Relaxed structures from a DFT study of an adatom of Ti on free-standing monolayer 2H-MoS2

They can include metastable forms and reference structures, such as a clean host or a free molecule. Learned potentials proposed many of the starting structures, and made any amorphous part.

A slab (Mo36S72Ti, charge +2, net moment 2 μB), relaxed in rev-vdW-DF2:
109
Lattice="19.0201 0 0 -9.5101 16.4719 0 0 0 19" pbc="T T F"
S 0.001 1.835 7.218
S 3.174 1.831 7.194
S 6.34 1.834 7.175
S 9.511 1.833 7.164
S 12.682 1.834 7.176
S 15.848 1.832 7.195
S -1.59 4.567 7.189
S 1.59 4.567 7.189
S 4.758 4.572 7.175
S 7.926 4.575 7.163
S 11.094 4.576 7.163
S 14.262 4.573 7.175
S -3.173 7.317 7.168
S 0 7.311 7.172
S 3.173 7.317 7.168
S 6.342 7.318 7.164
S 9.509 7.318 7.163
S 12.676 7.319 7.164
S -4.76 10.065 7.168
S -1.587 10.065 7.164
S 1.588 10.065 7.164
S 4.759 10.065 7.168
S 7.928 10.063 7.175
S 11.09 10.064 7.175
S -6.349 12.81 7.188
S -3.178 12.816 7.172
S 0.001 12.814 7.164
S 3.179 12.817 7.172
S 6.35 12.811 7.189
S 9.51 12.806 7.194
S -7.921 15.553 7.217
S -4.759 15.565 7.188
S -1.585 15.561 7.168
S 1.588 15.561 7.168
S 4.761 15.566 7.19
S 7.922 15.554 7.218
Mo 6.349 0.005 8.746
Mo 9.511 0.004 8.735
Mo 12.674 0.005 8.747
Mo 7.93 2.749 8.737
Mo 11.092 2.749 8.737
Mo 3.178 5.494 8.746
Mo 6.346 5.491 8.737
Mo 9.51 5.489 8.733
Mo 12.674 5.492 8.737
Mo 15.842 5.495 8.746
Mo -1.587 8.235 8.735
Mo 1.587 8.234 8.735
Mo 4.758 8.233 8.735
Mo 7.926 8.229 8.737
Mo 11.092 8.229 8.737
Mo 14.261 8.234 8.735
Mo -3.173 10.98 8.735
Mo 0 10.981 8.731
Mo 3.172 10.98 8.735
Mo 6.34 10.971 8.746
Mo 12.679 10.971 8.746
Mo -1.585 13.729 8.735
Mo 1.586 13.729 8.736
Mo 0.001 -0.001 8.771
Mo 3.187 0.015 8.777
Mo 15.835 0.016 8.778
Mo 1.608 2.751 8.777
Mo 4.766 2.75 8.756
Mo 14.256 2.752 8.757
Mo 17.414 2.752 8.778
Mo 0 5.488 8.752
Mo 9.509 10.968 8.757
Mo -4.758 13.728 8.751
Mo 4.758 13.728 8.752
Mo 7.931 13.703 8.777
Mo 11.09 13.703 8.777
S 3.201 1.847 10.342
S 6.36 1.835 10.315
S 9.511 1.833 10.306
S 12.662 1.836 10.316
S 15.821 1.848 10.342
S 0.001 1.864 10.339
S -1.599 4.603 10.325
S 1.599 4.602 10.325
S 4.769 4.589 10.315
S 7.931 4.578 10.305
S 11.09 4.578 10.305
S 14.251 4.59 10.316
S -3.175 7.33 10.308
S 0 7.329 10.308
S 3.174 7.329 10.308
S 6.342 7.318 10.306
S 9.509 7.313 10.305
S 12.677 7.319 10.306
S 7.92 10.045 10.315
S 11.099 10.046 10.315
S -4.75 10.058 10.307
S -1.584 10.067 10.301
S 1.584 10.067 10.301
S 4.749 10.058 10.307
S -6.323 12.786 10.324
S -3.163 12.808 10.308
S 0.001 12.81 10.302
S 3.164 12.808 10.308
S 6.324 12.785 10.325
S 9.511 12.776 10.341
S -7.895 15.538 10.337
S 7.896 15.538 10.337
S -4.724 15.555 10.324
S -1.574 15.556 10.307
S 1.577 15.556 10.308
S 4.727 15.555 10.325
Ti 0 -0.001 11.837

A slab (Mo81S162Ti, charge +2, net moment 2 μB), relaxed in r2SCAN+rVV10:
244
Lattice="28.5506 0 0 -14.2753 24.7256 0 0 0 19" pbc="T T F"
S 0.001 1.838 7.248
S 3.178 1.834 7.224
S 6.345 1.836 7.198
S 9.517 1.836 7.173
S 12.689 1.835 7.161
S 15.862 1.835 7.161
S 19.035 1.835 7.175
S 22.208 1.837 7.199
S 25.375 1.835 7.225
S -1.593 4.571 7.215
S 1.592 4.57 7.215
S 4.763 4.575 7.199
S 7.933 4.58 7.177
S 11.104 4.581 7.163
S 14.275 4.581 7.158
S 17.447 4.581 7.163
S 20.618 4.58 7.177
S 23.788 4.576 7.199
S -3.176 7.32 7.185
S 0 7.312 7.191
S 3.175 7.319 7.184
S 6.347 7.324 7.175
S 9.519 7.326 7.163
S 12.69 7.327 7.157
S 15.861 7.327 7.157
S 19.032 7.326 7.163
S 22.203 7.324 7.175
S -4.761 10.069 7.166
S -1.586 10.064 7.171
S 1.586 10.064 7.171
S 4.761 10.069 7.166
S 7.933 10.072 7.161
S 11.105 10.072 7.158
S 14.275 10.073 7.157
S 17.446 10.072 7.158
S 20.617 10.072 7.161
S -6.348 12.819 7.16
S -3.174 12.816 7.159
S 0 12.815 7.159
S 3.174 12.816 7.159
S 6.348 12.819 7.16
S 9.52 12.819 7.161
S 12.69 12.819 7.163
S 15.86 12.819 7.163
S 19.031 12.819 7.161
S -7.936 15.568 7.166
S -4.763 15.568 7.159
S -1.588 15.567 7.155
S 1.588 15.567 7.155
S 4.763 15.568 7.159
S 7.936 15.568 7.166
S 11.108 15.565 7.173
S 14.275 15.564 7.177
S 17.443 15.566 7.173
S -9.525 18.315 7.184
S -6.354 18.319 7.169
S -3.177 18.318 7.159
S 0 18.317 7.155
S 3.177 18.318 7.159
S 6.354 18.319 7.169
S 9.524 18.315 7.185
S 12.693 18.311 7.199
S 15.856 18.312 7.199
S -11.113 21.06 7.214
S -7.942 21.069 7.191
S -4.766 21.068 7.169
S -1.589 21.067 7.159
S 1.589 21.067 7.159
S 4.766 21.067 7.171
S 7.943 21.07 7.191
S 11.113 21.06 7.215
S 14.276 21.055 7.224
S -12.684 23.806 7.248
S -9.52 23.819 7.214
S -6.347 23.816 7.184
S -3.175 23.814 7.166
S 0 23.814 7.16
S 3.175 23.814 7.166
S 6.35 23.816 7.185
S 9.522 23.82 7.216
S 12.685 23.806 7.248
Mo 9.523 0.005 8.73
Mo 12.691 0.003 8.718
Mo 15.86 0.003 8.718
Mo 19.029 0.004 8.731
Mo 7.941 2.753 8.74
Mo 11.108 2.752 8.722
Mo 14.275 2.751 8.716
Mo 17.443 2.752 8.722
Mo 20.611 2.753 8.74
Mo 6.355 5.499 8.74
Mo 9.524 5.499 8.724
Mo 12.692 5.497 8.715
Mo 15.859 5.497 8.715
Mo 19.027 5.499 8.724
Mo 22.195 5.5 8.74
Mo -1.589 8.241 8.737
Mo 1.589 8.24 8.737
Mo 4.764 8.244 8.731
Mo 7.937 8.244 8.722
Mo 11.106 8.243 8.715
Mo 14.275 8.242 8.713
Mo 17.444 8.243 8.715
Mo 20.614 8.244 8.722
Mo 23.786 8.244 8.731
Mo -3.175 10.988 8.72
Mo 0 10.987 8.722
Mo 3.175 10.988 8.72
Mo 6.348 10.989 8.718
Mo 9.52 10.987 8.716
Mo 12.69 10.986 8.715
Mo 15.86 10.986 8.715
Mo 19.031 10.987 8.716
Mo 22.202 10.989 8.718
Mo -4.761 13.735 8.714
Mo -1.587 13.735 8.713
Mo 1.587 13.735 8.713
Mo 4.761 13.735 8.714
Mo 7.933 13.733 8.718
Mo 11.104 13.73 8.722
Mo 14.275 13.728 8.724
Mo 17.446 13.73 8.722
Mo 20.618 13.733 8.718
Mo -6.347 16.482 8.72
Mo -3.174 16.484 8.713
Mo 0 16.484 8.71
Mo 3.174 16.484 8.713
Mo 6.347 16.482 8.72
Mo 9.519 16.476 8.73
Mo 12.689 16.471 8.74
Mo 15.86 16.471 8.74
Mo 19.031 16.477 8.73
Mo -7.933 19.229 8.737
Mo -4.761 19.232 8.72
Mo -1.587 19.232 8.713
Mo 1.587 19.232 8.713
Mo 4.761 19.232 8.722
Mo 7.933 19.229 8.737
Mo -6.344 21.981 8.737
Mo -3.172 21.981 8.72
Mo 0 21.981 8.714
Mo 3.172 21.981 8.72
Mo 6.345 21.982 8.737
Mo 0.001 0 8.787
Mo 3.193 0.015 8.792
Mo 6.357 0.005 8.756
Mo 22.196 0.006 8.757
Mo 25.36 0.015 8.793
Mo 1.61 2.757 8.792
Mo 4.772 2.754 8.77
Mo 23.78 2.756 8.77
Mo 26.942 2.757 8.793
Mo 0 5.493 8.763
Mo 3.183 5.501 8.757
Mo 25.368 5.502 8.757
Mo 11.102 19.218 8.756
Mo 14.275 19.214 8.77
Mo 17.448 19.218 8.756
Mo -9.518 21.979 8.763
Mo 9.519 21.979 8.764
Mo 12.693 21.952 8.792
Mo 15.859 21.952 8.791
S 3.206 1.85 10.343
S 6.375 1.84 10.311
S 9.534 1.837 10.288
S 12.695 1.834 10.275
S 15.856 1.834 10.275
S 19.017 1.836 10.287
S 22.178 1.841 10.312
S 0.001 1.872 10.339
S 25.346 1.851 10.344
S -1.603 4.611 10.324
S 1.602 4.611 10.324
S 4.781 4.599 10.311
S 7.949 4.589 10.292
S 11.113 4.584 10.277
S 14.275 4.582 10.272
S 17.438 4.584 10.277
S 20.602 4.589 10.292
S 23.77 4.6 10.312
S -3.183 7.345 10.297
S 0 7.341 10.301
S 3.183 7.344 10.297
S 6.357 7.338 10.287
S 9.526 7.332 10.277
S 12.692 7.328 10.271
S 15.858 7.328 10.271
S 19.025 7.332 10.277
S 22.194 7.338 10.287
S -4.764 10.081 10.279
S -1.588 10.081 10.282
S 1.588 10.081 10.282
S 4.764 10.081 10.279
S 7.936 10.077 10.275
S 11.106 10.072 10.272
S 14.275 10.07 10.271
S 17.445 10.072 10.272
S 20.615 10.077 10.275
S -6.345 12.82 10.273
S -3.173 12.823 10.271
S 0 12.824 10.27
S 3.173 12.823 10.271
S 6.345 12.82 10.273
S 9.517 12.815 10.275
S 12.689 12.81 10.277
S 15.862 12.81 10.277
S 19.034 12.815 10.275
S 14.275 15.546 10.292
S -7.927 15.559 10.279
S -4.757 15.566 10.271
S -1.586 15.568 10.266
S 1.586 15.568 10.266
S 4.757 15.566 10.271
S 7.927 15.559 10.279
S 11.099 15.55 10.288
S 17.451 15.551 10.288
S -9.507 18.297 10.297
S -6.338 18.31 10.281
S -3.169 18.314 10.27
S 0 18.315 10.266
S 3.169 18.314 10.27
S 6.338 18.31 10.281
S 9.506 18.297 10.297
S 12.682 18.284 10.311
S 15.868 18.285 10.311
S -11.083 21.032 10.324
S 11.084 21.032 10.324
S 14.276 21.023 10.343
S -7.918 21.055 10.301
S -4.75 21.06 10.281
S -1.583 21.062 10.271
S 1.583 21.062 10.271
S 4.75 21.061 10.282
S 7.919 21.056 10.301
S -12.653 23.788 10.337
S -9.48 23.807 10.324
S -6.323 23.81 10.297
S -3.163 23.811 10.279
S 0 23.811 10.273
S 3.163 23.811 10.279
S 6.324 23.81 10.298
S 9.483 23.808 10.324
S 12.654 23.788 10.338
Ti 0.001 -0.002 11.845

A slab (Mo36S72Ti, charge +1, net moment 3 μB), relaxed in rev-vdW-DF2:
109
Lattice="19.0201 0 0 -9.5101 16.4719 0 0 0 19" pbc="T T F"
S -0.002 1.832 7.226
S 3.178 1.835 7.189
S 6.345 1.834 7.186
S 9.515 1.834 7.184
S 12.686 1.834 7.197
S 15.85 1.832 7.215
S -1.589 4.568 7.209
S 1.587 4.578 7.195
S 4.76 4.578 7.186
S 7.931 4.579 7.183
S 11.099 4.578 7.189
S 14.267 4.573 7.201
S -3.172 7.318 7.195
S -0.003 7.315 7.194
S 3.171 7.322 7.185
S 6.345 7.324 7.184
S 9.514 7.324 7.189
S 12.68 7.321 7.194
S -4.759 10.066 7.196
S -1.589 10.064 7.19
S 1.583 10.065 7.185
S 4.757 10.066 7.187
S 7.931 10.07 7.197
S 11.093 10.069 7.201
S -6.349 12.813 7.21
S -3.177 12.813 7.194
S -0.003 12.812 7.186
S 3.172 12.813 7.189
S 6.341 12.81 7.2
S 9.511 12.811 7.214
S -7.925 15.555 7.227
S -4.753 15.558 7.195
S -1.584 15.558 7.185
S 1.586 15.559 7.187
S 4.754 15.56 7.2
S 7.918 15.553 7.23
Mo 3.19 0.02 8.768
Mo 6.348 0.004 8.757
Mo 9.51 0.003 8.753
Mo 12.673 0.001 8.763
Mo 15.828 0.001 8.788
Mo 7.93 2.75 8.752
Mo 11.095 2.748 8.758
Mo 14.261 2.748 8.778
Mo 17.422 2.747 8.793
Mo 1.612 2.754 8.768
Mo 4.765 2.752 8.76
Mo -3.173 5.494 8.771
Mo 0.002 5.489 8.768
Mo 3.177 5.496 8.756
Mo 6.346 5.494 8.752
Mo 9.512 5.492 8.755
Mo 12.679 5.492 8.764
Mo -4.756 8.236 8.764
Mo -1.586 8.236 8.761
Mo 1.586 8.235 8.755
Mo 4.757 8.235 8.753
Mo 7.927 8.235 8.758
Mo 11.095 8.235 8.764
Mo -6.339 10.978 8.771
Mo -3.171 10.981 8.761
Mo -0.001 10.981 8.754
Mo 3.168 10.979 8.754
Mo 6.337 10.975 8.763
Mo 9.51 10.977 8.778
Mo -4.757 13.73 8.769
Mo -1.586 13.729 8.756
Mo 1.582 13.727 8.754
Mo 4.751 13.725 8.767
Mo 7.915 13.708 8.788
Mo 11.089 13.715 8.793
Mo 9.502 16.468 8.774
S 3.194 1.845 10.338
S 6.353 1.836 10.324
S 9.509 1.832 10.323
S 12.667 1.831 10.334
S -1.591 4.593 10.343
S 1.601 4.591 10.332
S 4.766 4.585 10.324
S 7.928 4.578 10.322
S 11.091 4.577 10.328
S 14.258 4.584 10.339
S -3.171 7.328 10.334
S 0.003 7.325 10.329
S 3.174 7.326 10.323
S 6.341 7.32 10.323
S 9.509 7.317 10.328
S 12.679 7.321 10.332
S -4.75 10.063 10.334
S -1.583 10.068 10.327
S 1.583 10.066 10.322
S 4.748 10.06 10.325
S 7.919 10.055 10.334
S 11.099 10.056 10.339
S -6.329 12.799 10.344
S -3.165 12.812 10.329
S -0.001 12.811 10.323
S 3.161 12.807 10.326
S 6.318 12.788 10.342
S 4.724 15.55 10.342
S -4.735 15.564 10.332
S -1.579 15.559 10.323
S 1.576 15.555 10.325
S 15.833 1.833 10.355
S 0.023 1.852 10.355
S 9.503 12.795 10.356
S 7.841 15.509 10.414
S -7.896 15.567 10.356
Ti 9.477 16.454 11.817

A slab (Mo81S162Ti, charge +1, net moment 3 μB), relaxed in r2SCAN+rVV10:
244
Lattice="28.5506 0 0 -14.2753 24.7256 0 0 0 19" pbc="T T F"
S -0.004 1.833 7.242
S 3.177 1.834 7.204
S 6.346 1.834 7.191
S 9.518 1.833 7.179
S 12.691 1.833 7.173
S 15.863 1.834 7.175
S 19.037 1.836 7.184
S 22.209 1.837 7.206
S 25.375 1.833 7.228
S -1.592 4.571 7.219
S 1.587 4.58 7.205
S 4.761 4.58 7.191
S 7.934 4.581 7.178
S 11.106 4.581 7.173
S 14.278 4.581 7.173
S 17.45 4.581 7.18
S 20.621 4.581 7.192
S 23.791 4.577 7.209
S -3.175 7.322 7.198
S -0.003 7.318 7.198
S 3.173 7.326 7.187
S 6.348 7.327 7.177
S 9.52 7.328 7.173
S 12.692 7.328 7.172
S 15.864 7.328 7.176
S 19.035 7.327 7.183
S 22.205 7.324 7.193
S -4.76 10.071 7.187
S -1.589 10.067 7.187
S 1.584 10.069 7.181
S 4.759 10.073 7.176
S 7.933 10.074 7.173
S 11.106 10.075 7.173
S 14.278 10.074 7.176
S 17.449 10.074 7.18
S 20.619 10.073 7.184
S -6.347 12.82 7.183
S -3.175 12.818 7.181
S -0.002 12.817 7.178
S 3.172 12.819 7.174
S 6.346 12.82 7.173
S 9.52 12.821 7.175
S 12.692 12.821 7.18
S 15.862 12.821 7.183
S 19.033 12.821 7.184
S -7.934 15.568 7.187
S -4.762 15.567 7.181
S -1.589 15.566 7.176
S 1.585 15.567 7.173
S 4.76 15.568 7.173
S 7.933 15.568 7.177
S 11.106 15.568 7.186
S 14.277 15.568 7.192
S 17.446 15.568 7.191
S -9.522 18.316 7.198
S -6.35 18.317 7.187
S -3.176 18.315 7.178
S -0.002 18.315 7.173
S 3.173 18.316 7.174
S 6.348 18.317 7.18
S 9.521 18.315 7.19
S 12.695 18.316 7.205
S 15.859 18.316 7.209
S -11.113 21.062 7.219
S -7.939 21.065 7.198
S -4.763 21.063 7.183
S -1.588 21.063 7.174
S 1.587 21.064 7.173
S 4.761 21.065 7.178
S 7.937 21.067 7.194
S 11.109 21.063 7.213
S 14.275 21.06 7.228
S -12.691 23.806 7.242
S -9.516 23.811 7.206
S -6.345 23.811 7.187
S -3.172 23.811 7.176
S 0.001 23.811 7.173
S 3.174 23.812 7.177
S 6.346 23.814 7.19
S 9.519 23.815 7.213
S 12.689 23.81 7.253
Mo 9.522 0.002 8.737
Mo 12.691 0.002 8.729
Mo 15.86 0.002 8.73
Mo 19.029 0.002 8.739
Mo 14.276 2.749 8.729
Mo 17.445 2.75 8.736
Mo 7.939 2.752 8.738
Mo 11.107 2.75 8.73
Mo 6.352 5.499 8.738
Mo 9.522 5.498 8.73
Mo 12.692 5.497 8.728
Mo 15.861 5.496 8.732
Mo 19.03 5.497 8.741
Mo -4.762 8.244 8.75
Mo 1.588 8.243 8.744
Mo 4.764 8.245 8.735
Mo 7.935 8.244 8.73
Mo 11.106 8.243 8.728
Mo 14.276 8.242 8.731
Mo 17.446 8.243 8.736
Mo 20.617 8.243 8.742
Mo -6.346 10.989 8.74
Mo -3.173 10.989 8.741
Mo 0 10.988 8.737
Mo 3.174 10.989 8.733
Mo 6.347 10.99 8.729
Mo 9.519 10.989 8.729
Mo 12.69 10.988 8.732
Mo 15.862 10.988 8.736
Mo 19.033 10.988 8.738
Mo -7.931 13.735 8.74
Mo -4.759 13.736 8.737
Mo -1.587 13.736 8.734
Mo 1.586 13.736 8.73
Mo 4.759 13.736 8.729
Mo 7.931 13.734 8.73
Mo 11.104 13.733 8.736
Mo 14.276 13.732 8.741
Mo 17.447 13.733 8.742
Mo -9.517 16.48 8.747
Mo -6.345 16.483 8.741
Mo -3.173 16.483 8.734
Mo -0.001 16.483 8.729
Mo 3.172 16.483 8.728
Mo 6.344 16.482 8.732
Mo 9.516 16.479 8.741
Mo -4.759 19.232 8.738
Mo -1.587 19.231 8.73
Mo 1.585 19.231 8.728
Mo 4.758 19.231 8.732
Mo 7.929 19.229 8.743
Mo -6.343 21.98 8.744
Mo -3.172 21.98 8.733
Mo 0 21.979 8.729
Mo 3.171 21.979 8.732
Mo 6.341 21.979 8.743
Mo -0.001 0 8.785
Mo 3.194 0.016 8.771
Mo 6.354 0.004 8.751
Mo 22.196 0.002 8.759
Mo 25.357 0.005 8.791
Mo 1.61 2.759 8.771
Mo 4.769 2.754 8.755
Mo 20.614 2.751 8.75
Mo 23.783 2.753 8.775
Mo 26.946 2.752 8.79
Mo -3.178 5.5 8.765
Mo 0.001 5.495 8.764
Mo 3.18 5.502 8.75
Mo 22.2 5.498 8.754
Mo -1.588 8.242 8.75
Mo 12.689 16.477 8.75
Mo 15.862 16.477 8.754
Mo -11.101 19.224 8.765
Mo -7.932 19.23 8.75
Mo 11.099 19.222 8.759
Mo 14.275 19.221 8.775
Mo -9.517 21.979 8.764
Mo 9.513 21.977 8.765
Mo 12.682 21.958 8.79
Mo 15.856 21.96 8.791
S 3.198 1.847 10.324
S 6.364 1.84 10.303
S 9.528 1.835 10.291
S 12.692 1.833 10.285
S 15.857 1.832 10.288
S 19.021 1.833 10.297
S 22.185 1.835 10.317
S 25.356 1.841 10.344
S 0.021 1.862 10.339
S -1.594 4.601 10.327
S 1.603 4.601 10.316
S 4.775 4.593 10.303
S 7.942 4.586 10.291
S 11.108 4.582 10.285
S 14.274 4.58 10.286
S 17.441 4.581 10.292
S 20.608 4.584 10.305
S 23.779 4.593 10.321
S -3.177 7.339 10.311
S 0.003 7.336 10.308
S 3.182 7.338 10.299
S 6.353 7.333 10.29
S 9.522 7.329 10.285
S 12.69 7.327 10.285
S 15.859 7.327 10.289
S 19.028 7.329 10.296
S 22.198 7.334 10.306
S -4.761 10.079 10.299
S -1.585 10.08 10.298
S 1.589 10.079 10.293
S 4.763 10.078 10.288
S 7.934 10.075 10.285
S 11.104 10.072 10.286
S 14.274 10.071 10.289
S 17.445 10.072 10.293
S 20.617 10.076 10.296
S -6.344 12.821 10.295
S -3.172 12.823 10.293
S 0.001 12.823 10.289
S 3.174 12.822 10.286
S 6.345 12.82 10.285
S 9.515 12.817 10.288
S 12.687 12.814 10.292
S 15.861 12.814 10.296
S 19.034 12.817 10.296
S -7.927 15.563 10.299
S -4.756 15.567 10.293
S -1.585 15.569 10.288
S 1.586 15.568 10.285
S 4.757 15.566 10.285
S 7.926 15.562 10.29
S 11.098 15.557 10.298
S 14.274 15.555 10.305
S 17.451 15.558 10.303
S -9.508 18.305 10.311
S -6.339 18.313 10.298
S -3.169 18.315 10.289
S 0 18.315 10.285
S 3.17 18.314 10.285
S 6.338 18.31 10.292
S 9.506 18.302 10.303
S 12.681 18.296 10.316
S 15.867 18.297 10.321
S -11.089 21.045 10.327
S 11.079 21.035 10.327
S 14.271 21.039 10.344
S -7.921 21.061 10.308
S -4.752 21.063 10.294
S -1.584 21.063 10.286
S 1.584 21.062 10.285
S 4.751 21.059 10.291
S 7.917 21.055 10.305
S -12.654 23.814 10.34
S -9.49 23.814 10.317
S -6.33 23.813 10.299
S -3.166 23.811 10.288
S -0.001 23.81 10.285
S 3.165 23.809 10.29
S 6.327 23.807 10.303
S 9.481 23.804 10.327
S 12.598 23.758 10.415
Ti 14.262 24.721 11.828

A slab (Mo36S72Ti), relaxed in rev-vdW-DF2:
109
Lattice="19.0201 0 0 -9.5101 16.4719 0 0 0 19" pbc="T T F"
S 6.318 1.831 7.209
S 9.501 1.831 7.188
S 12.676 1.84 7.185
S 15.818 1.817 7.162
S -1.555 4.615 7.179
S 4.739 4.566 7.218
S 7.915 4.574 7.193
S 11.091 4.577 7.184
S 14.266 4.574 7.187
S -3.166 7.327 7.191
S 0.008 7.311 7.211
S 3.16 7.301 7.209
S 6.334 7.313 7.193
S 9.507 7.319 7.185
S 12.682 7.323 7.186
S -4.753 10.068 7.19
S -1.582 10.065 7.192
S 1.585 10.06 7.195
S 4.752 10.058 7.188
S 7.924 10.062 7.184
S 11.098 10.067 7.186
S -6.333 12.812 7.192
S -3.169 12.815 7.192
S 0 12.811 7.188
S 3.169 12.807 7.184
S 6.347 12.803 7.186
S 9.509 12.814 7.188
S 7.897 15.536 7.163
S -7.876 15.563 7.18
S -4.759 15.568 7.212
S -1.591 15.56 7.195
S 1.581 15.558 7.184
S 4.748 15.552 7.179
S 0.033 1.849 7.273
S 3.089 1.865 7.314
S 1.575 4.487 7.314
Mo 12.677 0.002 8.75
Mo 17.386 2.756 8.698
Mo 4.755 13.723 8.75
Mo 9.494 16.425 8.699
Mo 6.33 16.466 8.739
Mo 9.51 0.001 8.756
Mo 4.761 2.749 8.799
Mo 7.923 2.745 8.763
Mo 11.088 2.747 8.753
Mo 14.257 2.752 8.758
Mo -3.167 5.493 8.752
Mo -0.002 5.503 8.803
Mo 3.177 5.494 8.799
Mo 6.338 5.49 8.769
Mo 9.508 5.491 8.754
Mo 12.677 5.492 8.752
Mo -4.754 8.237 8.757
Mo -1.584 8.24 8.765
Mo 1.585 8.24 8.774
Mo 4.754 8.234 8.762
Mo 7.924 8.234 8.754
Mo 11.094 8.235 8.752
Mo -6.338 10.982 8.758
Mo -3.168 10.983 8.758
Mo 0.002 10.984 8.759
Mo 3.171 10.981 8.756
Mo 6.339 10.974 8.754
Mo 9.51 10.978 8.753
Mo -7.922 13.728 8.753
Mo -4.751 13.725 8.766
Mo -1.582 13.727 8.759
Mo 1.587 13.728 8.753
Mo 7.927 13.717 8.758
Mo -6.331 16.464 8.804
Mo -3.167 16.47 8.774
Mo 1.522 2.709 8.986
S 6.359 1.825 10.347
S 9.51 1.83 10.325
S 12.668 1.832 10.319
S -1.585 4.542 10.324
S 7.93 4.577 10.329
S 11.093 4.578 10.321
S 14.261 4.588 10.319
S -3.171 7.317 10.328
S 3.175 7.34 10.347
S 6.344 7.325 10.329
S 9.51 7.321 10.321
S 12.677 7.322 10.32
S -4.754 10.066 10.325
S -1.585 10.073 10.328
S 1.587 10.077 10.331
S 4.755 10.066 10.325
S 7.926 10.063 10.322
S 11.095 10.063 10.321
S -6.343 12.812 10.328
S -3.164 12.808 10.329
S 0.005 12.814 10.325
S 3.172 12.813 10.321
S 6.336 12.8 10.319
S 9.519 12.802 10.32
S -7.955 15.574 10.325
S -1.575 15.553 10.332
S 1.587 15.558 10.321
S 4.75 15.554 10.312
S 3.246 1.791 10.397
S 15.835 1.82 10.355
S 4.77 4.584 10.362
S 1.589 4.661 10.396
S -0.006 7.346 10.351
S -4.736 15.539 10.351
S 7.908 15.55 10.355
Ti 18.215 1.366 10.804
S 0.81 2.297 11.838
